Relaxed point defects in P4O3S6 (P21/m)

Each is one defect in a periodic cell, named by the atoms that it adds and removes. Nearby atoms may have rearranged, and its site needn't be the most stable one. Unless it was free, the lattice is the bulk crystal's, which may come from another functional.

Po in place of one P atom (O18P23PoS36, charge +1), loosely relaxed in r2SCAN+rVV10:
78
Lattice="8.2711 0 -6.7553 0 12.1715 0 11.3889 0 6.9545" pbc="T T T"
S 7.81 2.976 -6.119
S 6.637 6.244 -5.396
P 8.964 2.922 -4.634
S 10.183 7.492 -4.61
P 5.661 7.629 -4.577
S 10.125 10.866 -4.571
O 8.926 4.22 -3.699
O 8.718 1.735 -3.572
P 9.364 9.146 -3.543
Po 12.327 2.522 -3.319
P 5.43 3.034 -3.165
O 6.03 10.371 -3.059
O 6.046 7.875 -3.026
O 12.588 7.936 -2.977
O 12.553 10.431 -2.911
S 4.638 1.334 -2.151
P 9.367 4.492 -2.165
S 11.413 4.679 -2.167
S 4.648 4.722 -2.128
P 5.775 9.133 -2.053
P 9.058 1.544 -2.006
P 15.843 1.614 -2.009
S 11.019 0.932 -1.857
P 15.859 4.577 -1.949
P 12.301 9.145 -1.947
S 3.746 9.124 -1.67
O 2.282 3.03 -1.625
S 10.26 9.15 -1.611
O 9.003 3.065 -1.488
O 15.574 3.081 -1.388
S 8.499 5.952 -1.361
S 14.803 0.25 -1.229
S 7.952 0.323 -1.093
S 14.897 5.936 -1.085
S 6.869 9.157 -0.522
S 13.388 9.14 -0.417
S 12.8 3.074 0.666
S 6.188 3.159 0.791
S 4.929 6.387 1.348
S 2.594 2.69 1.398
S 11.455 6.296 1.444
S 11.397 12.021 1.477
S 17.968 11.959 1.483
S 4.885 12.132 1.559
O 4.248 9.248 1.656
O 10.753 9.151 1.693
S 9.425 3.147 1.781
O 17.318 9.098 1.759
S 15.924 3.042 1.857
P 13.891 3.051 2.205
P 7.427 3.152 2.231
P 3.96 7.742 2.216
S 8.431 7.432 2.255
S 14.993 7.395 2.347
P 10.488 7.67 2.289
P 10.462 10.616 2.306
P 17.024 10.576 2.342
P 3.901 10.67 2.309
S 8.405 10.826 2.283
S 14.968 10.791 2.316
O 13.611 1.794 3.177
O 7.168 1.88 3.193
O 13.623 4.295 3.196
O 7.151 4.364 3.253
P 7.65 9.114 3.308
P 14.208 9.097 3.365
P 10.371 3.087 3.698
O 10.868 7.892 3.841
O 10.852 10.385 3.854
S 9.617 1.362 4.714
P 13.971 1.555 4.732
P 13.979 4.511 4.757
S 9.642 4.774 4.772
P 10.605 9.131 4.841
S 8.574 9.119 5.224
S 13.01 0.167 5.562
S 13.028 5.893 5.602
S 11.701 9.125 6.369

Po in place of one P atom (O18P23PoS36, charge -1), loosely relaxed in r2SCAN+rVV10:
78
Lattice="8.2711 0 -6.7553 0 12.1715 0 11.3889 0 6.9545" pbc="T T T"
S 7.68 3.014 -5.986
P 9.163 3.306 -4.801
P 5.629 7.625 -4.58
S 10.2 7.391 -4.54
S 10.04 10.803 -4.451
P 12.094 10.671 -4.416
O 9.283 1.951 -3.807
O 8.741 4.388 -3.623
P 9.358 9.033 -3.47
P 5.487 2.98 -3.152
Po 12.26 2.727 -3.052
O 5.977 10.354 -3.054
O 5.999 7.867 -3.024
O 12.611 7.927 -2.949
O 12.515 10.413 -2.881
P 9.186 1.578 -2.254
S 4.666 4.697 -2.162
S 4.637 1.322 -2.095
P 9.187 4.519 -2.099
P 15.915 1.554 -2.026
P 15.859 4.5 -2.023
P 5.732 9.122 -2.047
S 11.223 4.754 -1.883
P 12.295 9.13 -1.925
S 7.881 0.286 -1.732
O 2.247 3.051 -1.704
S 3.7 9.114 -1.67
O 8.87 3.021 -1.577
S 11.065 1.064 -1.549
S 10.271 9.045 -1.544
S 16.814 9.058 -1.497
O 15.631 3.02 -1.418
S 14.975 0.155 -1.189
S 8.219 5.868 -1.173
S 14.875 5.863 -1.178
S 6.814 9.171 -0.511
S 13.395 9.134 -0.398
S 12.917 2.945 0.599
S 6.292 3.006 0.707
S 2.576 3.917 1.21
S 5.028 6.437 1.369
S 11.449 6.265 1.477
S 17.961 11.969 1.522
S 17.969 6.227 1.556
S 11.441 11.976 1.573
S 4.713 12.139 1.551
O 4.174 9.234 1.689
S 9.478 3.064 1.774
O 10.768 9.116 1.757
O 17.292 9.097 1.764
S 16.007 2.938 1.851
P 7.457 3.029 2.181
P 13.966 2.964 2.161
P 3.974 7.722 2.246
S 8.425 7.411 2.265
S 14.96 7.399 2.334
P 10.483 7.631 2.329
P 17.003 10.578 2.346
S 8.42 10.8 2.315
S 14.941 10.793 2.314
P 10.477 10.58 2.375
O 13.687 4.251 3.094
O 13.648 1.736 3.164
O 7.249 1.773 3.178
O 7.196 4.269 3.183
P 7.647 9.088 3.325
P 14.18 9.096 3.358
P 10.417 3.078 3.692
O 10.842 7.844 3.89
O 10.832 10.333 3.93
S 9.698 1.363 4.737
P 13.977 1.566 4.738
P 13.998 4.505 4.657
S 9.637 4.759 4.74
P 10.577 9.072 4.9
S 13.029 5.947 5.381
S 13.005 0.198 5.593
S 11.669 9.058 6.431

Po in place of one P atom (O18P23PoS36, charge -3), loosely relaxed in r2SCAN+rVV10:
78
Lattice="8.2711 0 -6.7553 0 12.1715 0 11.3889 0 6.9545" pbc="T T T"
Po 9.476 1.86 -5.932
S 7.157 2.725 -5.589
S 6.826 6.165 -5.448
P 5.744 7.455 -4.64
S 10.204 7.281 -4.481
P 11.99 10.649 -4.448
S 9.915 10.705 -4.396
P 6.657 2.848 -3.531
P 9.345 8.894 -3.405
O 8.566 4.475 -3.346
O 6.048 10.253 -3.212
P 11.806 3.165 -3.125
O 6.115 7.781 -3.101
O 7.915 1.797 -3.041
O 12.624 7.947 -2.953
O 12.449 10.427 -2.911
S 5.189 1.136 -2.69
P 3.208 1.543 -2.533
S 10.838 1.437 -2.343
P 5.787 9.047 -2.164
P 15.661 1.643 -2.085
P 2.791 4.488 -2.099
P 15.651 4.577 -2.079
S 4.586 5.184 -1.981
P 9.025 4.675 -1.947
S 11.129 4.761 -1.91
P 12.293 9.148 -1.937
P 8.848 1.739 -1.769
S 3.764 8.953 -1.802
S 2.287 0.034 -1.724
O 2.903 2.862 -1.714
O 15.328 3.103 -1.512
S 10.297 8.968 -1.499
S 16.919 9.09 -1.46
S 14.728 0.227 -1.262
S 14.696 5.992 -1.285
O 8.8 3.203 -1.167
S 8.306 6.06 -0.817
S 8.393 0.307 -0.591
S 6.809 9.212 -0.596
S 13.425 9.208 -0.431
S 6.17 3.129 0.616
S 12.593 3.177 0.836
S 17.902 11.753 1.233
S 5.015 6.439 1.356
S 11.495 6.324 1.459
S 4.572 12.095 1.459
S 15.833 3.686 1.587
S 11.47 12.068 1.588
S 2.778 3.591 1.692
O 17.32 8.926 1.656
O 4.085 9.208 1.673
O 10.796 9.191 1.742
S 9.345 3.156 1.807
P 7.287 3.114 2.119
P 14.013 3.28 2.141
S 15.069 7.183 2.244
P 17.011 10.409 2.192
S 14.969 10.61 2.196
S 8.466 7.471 2.272
P 3.958 7.693 2.251
P 10.531 7.692 2.303
P 10.524 10.655 2.376
S 8.455 10.852 2.38
O 13.987 1.851 2.982
O 7.044 1.848 3.11
O 7.021 4.361 3.12
P 14.263 8.875 3.226
O 13.588 4.292 3.335
P 7.725 9.123 3.381
P 10.26 3.145 3.726
O 10.908 7.89 3.862
O 10.909 10.384 3.924
S 9.448 1.439 4.74
S 9.433 4.797 4.802
P 10.679 9.109 4.885
S 12.713 5.29 5.841
S 11.81 9.073 6.382

Po in place of one P atom (O18P23PoS36, charge -2, atomic moments summing to 0.6 μB), loosely relaxed in r2SCAN+rVV10:
78
Lattice="8.2711 0 -6.7553 0 12.1715 0 11.3889 0 6.9545" pbc="T T T"
S 6.647 6.26 -5.386
Po 9.166 2.086 -5.128
S 10.274 7.182 -4.554
P 5.688 7.675 -4.603
P 11.995 10.599 -4.464
S 9.925 10.599 -4.375
O 8.585 4.366 -3.456
P 5.621 3.152 -3.444
P 9.381 8.749 -3.432
O 6.073 10.465 -3.166
O 6.055 7.974 -3.06
P 11.896 3.138 -3.041
O 12.707 7.873 -3.047
O 7.927 1.393 -2.922
O 12.466 10.344 -2.938
S 4.909 1.423 -2.372
S 10.921 1.393 -2.297
P 2.858 1.613 -2.289
P 2.78 4.547 -2.254
S 4.824 4.804 -2.323
P 15.669 1.557 -2.134
P 15.632 4.506 -2.06
P 5.814 9.256 -2.112
P 8.987 4.543 -2.039
P 12.342 9.041 -1.998
S 11.096 4.735 -1.899
P 8.835 1.59 -1.738
S 3.783 9.242 -1.729
O 2.552 3.065 -1.649
O 15.363 3.013 -1.5
S 10.358 8.786 -1.539
S 16.886 9.038 -1.479
S 1.948 0.201 -1.434
S 1.841 5.916 -1.367
S 14.721 0.139 -1.334
O 8.78 3.122 -1.234
S 14.662 5.866 -1.188
S 8.235 5.968 -0.954
S 6.879 9.35 -0.578
S 13.466 9.099 -0.485
S 8.59 0.344 -0.298
S 19.166 3.29 0.345
S 6.232 3.122 0.589
S 12.745 3.064 0.689
S 5.111 6.441 1.229
S 17.896 11.997 1.283
S 11.503 6.274 1.47
S 4.527 12.081 1.47
O 4.104 9.178 1.617
S 11.587 11.972 1.631
S 15.93 3.153 1.661
S 3.06 3.428 1.705
O 17.334 9.138 1.7
S 9.369 3.138 1.84
O 10.843 9.128 1.772
P 7.312 3.091 2.113
P 13.929 3.094 2.15
P 4.018 7.654 2.161
P 17.028 10.628 2.244
S 14.974 10.842 2.244
S 8.476 7.435 2.251
S 15.014 7.451 2.342
P 10.536 7.638 2.324
P 10.571 10.594 2.396
S 8.502 10.819 2.362
O 7.044 1.813 3.075
O 13.745 1.836 3.149
O 7.011 4.311 3.142
O 13.688 4.326 3.172
P 7.725 9.104 3.338
P 14.227 9.165 3.326
P 10.246 3.098 3.779
O 10.896 7.832 3.891
O 10.909 10.324 3.956
S 9.443 1.36 4.728
S 9.397 4.765 4.815
P 10.647 9.055 4.911
S 11.753 9.036 6.433

Po in place of one P atom (O18P23PoS36, atomic moments summing to 0.6 μB), loosely relaxed in r2SCAN+rVV10:
78
Lattice="8.2711 0 -6.7553 0 12.1715 0 11.3889 0 6.9545" pbc="T T T"
S 7.838 3.007 -6.097
S 6.604 6.228 -5.392
P 9.139 3.091 -4.73
S 10.185 7.438 -4.555
P 5.64 7.62 -4.574
S 10.035 10.821 -4.462
P 12.089 10.687 -4.415
O 9.14 1.814 -3.726
O 8.868 4.296 -3.677
P 9.34 9.065 -3.466
Po 12.231 2.73 -3.208
P 5.468 2.976 -3.155
O 6.011 7.859 -3.02
O 12.602 7.943 -2.963
O 5.997 10.349 -3.048
O 12.512 10.43 -2.886
S 4.638 1.304 -2.118
P 9.162 1.524 -2.123
P 15.866 1.582 -2.051
P 9.244 4.496 -2.126
S 4.678 4.686 -2.142
P 15.844 4.536 -2.023
S 11.281 4.77 -1.981
P 5.742 9.115 -2.043
P 12.295 9.143 -1.929
O 2.271 3.029 -1.675
S 3.71 9.113 -1.673
S 11.048 0.977 -1.585
O 8.918 3.026 -1.554
S 7.857 0.288 -1.51
S 10.267 9.069 -1.55
S 16.822 9.058 -1.513
O 15.573 3.05 -1.442
S 8.278 5.887 -1.288
S 14.879 0.198 -1.241
S 14.858 5.896 -1.179
S 6.825 9.147 -0.506
S 13.398 9.144 -0.407
S 12.873 3.016 0.627
S 6.318 3.086 0.671
S 2.738 3.379 1.297
S 4.966 6.431 1.352
S 11.472 6.281 1.46
S 17.972 11.957 1.518
S 11.435 11.999 1.57
S 4.707 12.168 1.555
O 10.775 9.132 1.74
O 4.18 9.261 1.678
S 9.484 3.099 1.781
O 17.306 9.091 1.768
S 15.987 2.977 1.85
P 13.948 3.005 2.173
P 7.464 3.086 2.169
S 8.441 7.414 2.249
P 3.956 7.749 2.234
S 14.972 7.394 2.334
P 10.498 7.645 2.312
S 8.418 10.803 2.303
S 14.957 10.789 2.313
P 10.476 10.592 2.364
P 17.015 10.569 2.353
O 7.215 1.823 3.148
O 13.679 4.27 3.139
O 13.643 1.762 3.156
O 7.188 4.317 3.175
P 7.651 9.087 3.311
P 14.189 9.094 3.356
P 10.398 3.082 3.711
O 10.86 7.85 3.872
O 10.834 10.342 3.917
S 9.646 1.365 4.733
P 13.977 1.548 4.723
P 14.009 4.494 4.702
S 9.626 4.767 4.764
P 10.585 9.077 4.884
S 13.055 5.898 5.514
S 13.001 0.172 5.556
S 11.676 9.062 6.416

Po in place of one P atom (O18P23PoS36, charge +1), loosely relaxed in HSE06:
78
Lattice="8.2711 0 -6.7553 0 12.1715 0 11.3889 0 6.9545" pbc="T T T"
S 7.787 2.98 -6.084
P 8.953 2.926 -4.62
S 10.188 7.502 -4.615
P 5.655 7.635 -4.588
S 10.119 10.855 -4.56
O 8.932 4.213 -3.678
O 8.723 1.743 -3.563
P 9.388 9.138 -3.542
Po 12.311 2.53 -3.337
P 5.402 3.036 -3.164
O 6.027 10.364 -3.08
O 6.046 7.881 -3.047
O 12.583 7.944 -2.998
O 12.548 10.423 -2.923
P 9.377 4.477 -2.155
S 11.419 4.636 -2.185
S 4.638 1.343 -2.15
S 4.646 4.714 -2.126
P 5.784 9.133 -2.077
P 9.064 1.544 -2.008
P 15.849 1.622 -1.996
P 12.305 9.143 -1.967
S 11.023 0.953 -1.878
P 15.862 4.57 -1.942
S 3.766 9.122 -1.688
O 2.301 3.028 -1.608
S 10.276 9.143 -1.627
O 9.015 3.057 -1.489
O 15.584 3.083 -1.381
S 1.656 5.878 -1.329
S 8.532 5.932 -1.338
S 14.825 0.263 -1.207
S 7.973 0.324 -1.095
S 14.913 5.926 -1.076
S 6.881 9.158 -0.555
S 13.39 9.133 -0.444
S 12.792 3.075 0.703
S 6.174 3.157 0.823
S 4.918 6.411 1.328
S 2.584 2.704 1.425
S 11.44 6.312 1.427
S 18.008 6.255 1.544
S 17.949 11.948 1.469
S 11.379 12.014 1.462
S 4.851 12.131 1.556
O 10.744 9.154 1.686
O 4.234 9.256 1.651
S 9.399 3.142 1.794
O 17.307 9.097 1.751
S 15.902 3.045 1.876
P 13.881 3.051 2.234
P 3.955 7.756 2.203
P 7.413 3.148 2.254
S 8.437 7.447 2.254
S 14.998 7.405 2.349
P 10.483 7.68 2.277
P 10.456 10.612 2.296
P 17.017 10.568 2.331
P 3.885 10.67 2.308
S 8.408 10.813 2.284
S 14.971 10.777 2.317
O 13.611 1.8 3.203
O 7.17 1.884 3.216
O 13.621 4.288 3.224
O 7.153 4.357 3.27
P 7.671 9.114 3.307
P 14.231 9.095 3.366
P 10.335 3.089 3.698
O 10.868 7.9 3.82
O 10.851 10.381 3.834
S 9.613 1.374 4.718
P 13.981 1.561 4.747
P 13.987 4.503 4.774
S 9.636 4.769 4.773
P 10.615 9.132 4.818
S 8.595 9.117 5.203
S 13.036 0.175 5.58
S 11.713 9.126 6.336

Po in place of one P atom (O18P23PoS36, atomic moments summing to 0.6 μB), relaxed in HSE06:
78
Lattice="8.2711 0 -6.7553 0 12.1715 0 11.3889 0 6.9545" pbc="T T T"
S 7.818 2.999 -6.066
P 9.132 3.089 -4.709
S 10.192 7.451 -4.555
P 5.634 7.627 -4.586
S 10.041 10.814 -4.454
P 12.085 10.683 -4.423
O 9.142 1.818 -3.711
O 8.872 4.287 -3.659
P 9.366 9.066 -3.468
Po 12.18 2.721 -3.217
P 5.441 2.978 -3.155
O 5.994 10.345 -3.068
O 6.009 7.868 -3.041
O 12.599 7.951 -2.981
O 12.51 10.424 -2.903
S 4.633 1.317 -2.122
P 9.163 1.53 -2.117
P 9.251 4.485 -2.117
S 4.673 4.676 -2.146
P 5.75 9.117 -2.066
P 15.87 1.587 -2.04
P 15.848 4.528 -2.013
S 11.286 4.743 -1.988
P 12.304 9.144 -1.948
O 2.288 3.03 -1.666
S 3.729 9.113 -1.69
S 11.047 1.005 -1.585
S 10.287 9.068 -1.568
S 7.881 0.295 -1.501
O 8.93 3.023 -1.547
O 15.581 3.049 -1.437
S 8.303 5.874 -1.269
S 14.899 0.204 -1.227
S 14.878 5.889 -1.167
S 6.831 9.154 -0.535
S 13.405 9.142 -0.432
S 12.873 3.017 0.653
S 6.308 3.082 0.703
S 2.73 3.389 1.316
S 4.949 6.439 1.342
S 11.446 6.289 1.446
S 17.97 6.238 1.543
S 17.949 11.946 1.496
S 4.694 12.158 1.541
S 11.413 11.991 1.554
O 10.764 9.132 1.736
O 4.172 9.263 1.675
S 9.464 3.094 1.798
O 17.295 9.092 1.76
S 15.968 2.98 1.868
P 13.942 3.007 2.195
P 7.453 3.082 2.192
P 3.953 7.758 2.225
S 8.446 7.425 2.253
S 14.977 7.406 2.338
P 10.491 7.652 2.304
P 17.01 10.564 2.342
S 8.424 10.79 2.306
S 14.962 10.776 2.314
P 10.471 10.587 2.354
O 7.216 1.827 3.169
O 13.646 1.77 3.176
O 7.192 4.308 3.195
O 13.681 4.265 3.159
P 7.677 9.086 3.311
P 14.215 9.095 3.356
P 10.371 3.079 3.711
O 10.856 7.858 3.855
O 10.834 10.338 3.898
S 9.638 1.375 4.731
P 13.983 1.555 4.734
P 14.015 4.489 4.713
S 9.619 4.752 4.762
P 10.593 9.079 4.863
S 8.569 9.061 5.225
S 13.076 5.892 5.529
S 13.024 0.179 5.571
S 11.678 9.065 6.391

Po in place of one P atom (O18P23PoS36, charge -1), loosely relaxed in HSE06:
78
Lattice="8.2711 0 -6.7553 0 12.1715 0 11.3889 0 6.9545" pbc="T T T"
S 7.643 3.009 -5.949
P 9.142 3.308 -4.785
P 5.624 7.63 -4.59
S 10.212 7.404 -4.538
S 10.049 10.796 -4.443
O 9.288 1.963 -3.792
O 8.74 4.38 -3.604
P 9.387 9.034 -3.476
P 5.461 2.979 -3.148
O 5.976 10.348 -3.072
Po 12.242 2.724 -3.011
O 5.998 7.874 -3.044
O 12.612 7.933 -2.965
O 12.515 10.405 -2.899
P 9.187 1.589 -2.25
S 4.656 4.682 -2.167
S 4.628 1.341 -2.089
P 9.198 4.507 -2.093
P 5.74 9.122 -2.069
P 15.92 1.559 -2.014
P 15.864 4.495 -2.008
S 11.225 4.745 -1.892
P 12.306 9.13 -1.944
S 7.902 0.292 -1.735
O 2.26 3.055 -1.7
S 3.72 9.114 -1.689
S 11.046 1.078 -1.56
O 8.878 3.021 -1.569
S 10.291 9.045 -1.566
S 16.832 9.061 -1.517
O 15.64 3.02 -1.411
S 15 0.154 -1.179
S 14.899 5.86 -1.161
S 8.245 5.851 -1.15
S 6.821 9.174 -0.54
S 13.402 9.133 -0.421
S 12.915 2.943 0.624
S 6.283 3.005 0.741
S 2.547 3.912 1.213
S 5.015 6.448 1.358
S 17.947 6.24 1.535
S 11.428 6.274 1.462
S 17.939 11.951 1.495
S 4.703 12.119 1.527
S 11.416 11.969 1.557
O 4.17 9.233 1.684
S 9.46 3.065 1.795
O 10.757 9.117 1.752
O 17.281 9.097 1.757
S 15.988 2.941 1.875
P 7.449 3.03 2.208
P 13.96 2.964 2.18
P 3.974 7.729 2.238
S 8.432 7.423 2.266
S 14.966 7.411 2.339
P 10.478 7.638 2.32
P 17 10.571 2.336
P 3.823 10.663 2.33
S 8.424 10.784 2.316
S 14.95 10.78 2.317
P 10.47 10.575 2.365
O 13.688 4.245 3.11
O 13.651 1.745 3.184
O 7.251 1.779 3.2
O 7.198 4.263 3.207
P 7.67 9.085 3.324
P 14.205 9.097 3.358
P 10.391 3.077 3.696
O 10.839 7.851 3.871
O 10.83 10.328 3.91
S 9.692 1.371 4.733
P 13.98 1.574 4.749
P 14.001 4.503 4.664
S 9.631 4.749 4.738
P 10.584 9.073 4.878
S 13.052 5.948 5.39
S 13.026 0.204 5.606
S 11.668 9.057 6.404
